Relaxed structures from a DFT study of these cases:
- a 2-atom Mg cluster on bare cubic TaN(100), distorted
- a single Mg adatom on bare cubic TaN(100), distorted
- a 3-atom Mg cluster on bare cubic TaN(100), distorted
- a 4-atom Mg cluster on bare cubic TaN(100), distorted
- a 5-atom Mg cluster on bare cubic TaN(100), distorted
- a 6-atom Mg cluster on bare cubic TaN(100), distorted

They can include metastable forms and reference structures, such as a clean host or a free molecule. Learned potentials proposed many of the starting structures, and made any amorphous part.

A slab (Mg6N48Ta48), relaxed in RPBE with the first 32 atoms held:
102
Lattice="12.4087 0 0 0 12.4087 0 0 0 23.4" pbc="T T F"
N 0 0 2
N 3.102 0 2
N 6.204 0 2
N 9.307 0 2
Ta 1.551 1.551 2
Ta 4.653 1.551 2
Ta 7.755 1.551 2
Ta 10.858 1.551 2
N 0 3.102 2
N 3.102 3.102 2
N 6.204 3.102 2
N 9.307 3.102 2
Ta 1.551 4.653 2
Ta 4.653 4.653 2
Ta 7.755 4.653 2
Ta 10.858 4.653 2
N 0 6.204 2
N 3.102 6.204 2
N 6.204 6.204 2
N 9.307 6.204 2
Ta 1.551 7.755 2
Ta 4.653 7.755 2
Ta 7.755 7.755 2
Ta 10.858 7.755 2
N 0 9.306 2
N 3.102 9.306 2
N 6.204 9.306 2
N 9.307 9.306 2
Ta 1.551 10.858 2
Ta 4.653 10.858 2
Ta 7.755 10.858 2
Ta 10.858 10.858 2
N 7.744 4.477 4.133
N 10.86 4.811 4.14
N 4.663 7.596 4.149
N 10.863 7.577 4.117
N 7.761 7.915 4.108
N 7.773 10.69 4.138
N 4.665 1.385 4.181
N 10.868 1.392 4.189
N 1.546 1.71 4.163
N 7.756 1.707 4.175
Ta 6.061 3.107 4.189
Ta 12.269 3.112 4.197
N 1.553 4.496 4.165
N 4.664 4.813 4.164
Ta 0.148 6.202 4.18
Ta 6.36 6.208 4.188
N 1.555 7.909 4.16
Ta 6.071 9.302 4.183
Ta 12.271 9.29 4.206
N 1.554 10.687 4.161
N 4.658 11.007 4.181
N 10.871 11.012 4.167
Ta 0.145 12.401 4.192
Ta 6.351 12.393 4.184
Ta 3.203 3.116 4.289
Ta 9.418 3.118 4.312
Ta 2.99 6.21 4.299
Ta 9.177 6.192 4.265
Ta 3.221 9.293 4.324
Ta 9.44 9.29 4.283
Ta 3.004 12.396 4.27
Ta 9.202 12.392 4.31
Ta 1.622 1.552 6.311
Ta 4.572 1.577 6.317
Ta 7.82 1.557 6.306
Ta 10.803 1.555 6.321
Ta 1.595 10.89 6.301
Ta 10.817 4.533 6.383
Ta 1.654 4.633 6.375
Ta 4.583 4.557 6.364
Ta 7.823 4.642 6.371
N 6.179 6.187 6.378
N 12.406 6.19 6.355
Ta 1.634 7.745 6.381
Ta 7.828 7.683 6.384
Ta 4.563 7.837 6.382
Ta 10.847 7.891 6.382
N 6.224 9.327 6.381
Ta 4.548 10.836 6.384
Ta 10.823 10.872 6.375
Ta 7.786 10.98 6.363
N 6.182 0.039 6.484
N 0.019 3.061 6.523
N 6.201 3.067 6.501
N 9.411 6.187 6.49
N 0.035 9.356 6.483
N 9.238 9.364 6.528
N 0.017 0.015 6.553
N 3.15 6.194 6.645
N 3.113 0.007 6.796
N 9.329 0.035 6.764
N 9.29 3.059 6.787
N 3.032 9.334 6.782
N 3.083 3.075 6.872
Mg 0.004 6.204 8.594
Mg 6.179 6.176 8.633
Mg 6.23 9.315 8.647
Mg 9.361 6.15 8.752
Mg 9.319 9.301 8.77
Mg 7.665 7.675 10.833
